Relaxed point defects in La3Bi5O12 (I-43m)

Each is one defect in a periodic cell, named by the atoms that it adds and removes. Nearby atoms may have rearranged, and its site needn't be the most stable one. Unless it was free, the lattice is the bulk crystal's, which may come from another functional.

One Bi vacancy (Bi19La12O48, net moment 1 μB), relaxed in r2SCAN:
79
Lattice="0 0 -11.3552 0 11.3552 0 11.3552 11.3552 -11.3552" pbc="T T T"
Bi 11.353 14.507 -22.651
O 10.173 15.784 -21.518
La 11.309 17.062 -19.869
Bi 11.353 11.414 -19.559
O 9.783 9.864 -18.939
O 7.166 13.264 -18.511
O 9.523 15.52 -18.546
O 10.173 12.548 -18.282
O 10.015 18.246 -18.246
La 11.309 19.869 -17.062
La 8.506 11.355 -17.033
La 11.309 14.197 -17.004
Bi 8.816 17.033 -17.033
Bi 5.659 13.848 -16.869
O 6.842 12.534 -15.811
O 10.015 15.82 -15.82
O 10.173 21.518 -15.784
O 7.166 9.446 -15.554
O 9.523 18.546 -15.52
O 4.144 13.077 -15.277
O 9.783 12.847 -15.127
Bi 11.353 22.651 -14.507
Bi 8.53 8.54 -14.171
La 5.637 11.157 -14.215
Bi 8.41 14.185 -14.185
La 11.309 17.004 -14.197
Bi 5.659 16.869 -13.848
O 7.166 18.511 -13.264
O 4.116 9.54 -13.17
O 4.144 15.277 -13.077
O 7.403 12.844 -12.844
O 9.783 15.127 -12.847
O 4.471 6.701 -12.666
O 7.079 10.092 -12.618
O 6.842 15.811 -12.534
O 10.173 18.282 -12.548
O 4.759 11.821 -11.821
La 5.637 8.495 -11.553
La 2.783 5.678 -11.355
Bi 8.191 11.355 -11.355
La 8.506 17.033 -11.355
Bi 11.353 19.559 -11.414
La 5.637 14.215 -11.157
O 4.759 10.89 -10.89
O 6.842 6.899 -10.176
O 1.144 6.982 -10.184
O 7.079 12.618 -10.092
O 4.471 4.654 -10.045
O 7.403 9.866 -9.866
O 9.783 18.939 -9.864
O 1.557 3.874 -9.775
O 4.144 7.434 -9.634
O 4.116 13.17 -9.54
O 7.166 15.554 -9.446
Bi 5.659 5.842 -8.862
Bi 2.69 8.64 -8.64
Bi 8.41 8.526 -8.526
La 5.637 11.553 -8.495
Bi 8.53 14.171 -8.54
Bi 2.925 3.012 -8.343
O 1.557 1.58 -7.481
O 4.144 9.634 -7.434
O 1.898 7.265 -7.265
O 1.144 10.184 -6.982
O 6.842 10.176 -6.899
O 1.148 4.578 -6.777
O 4.471 12.666 -6.701
Bi 5.659 8.862 -5.842
Bi 2.484 5.678 -5.678
La 2.783 11.355 -5.678
O 4.471 10.045 -4.654
O 1.148 6.777 -4.578
O 1.144 1.171 -4.373
O 1.898 4.09 -4.09
O 1.557 9.775 -3.874
Bi 2.925 8.343 -3.012
Bi 2.69 2.715 -2.715
O 1.557 7.481 -1.58
O 1.144 4.373 -1.171
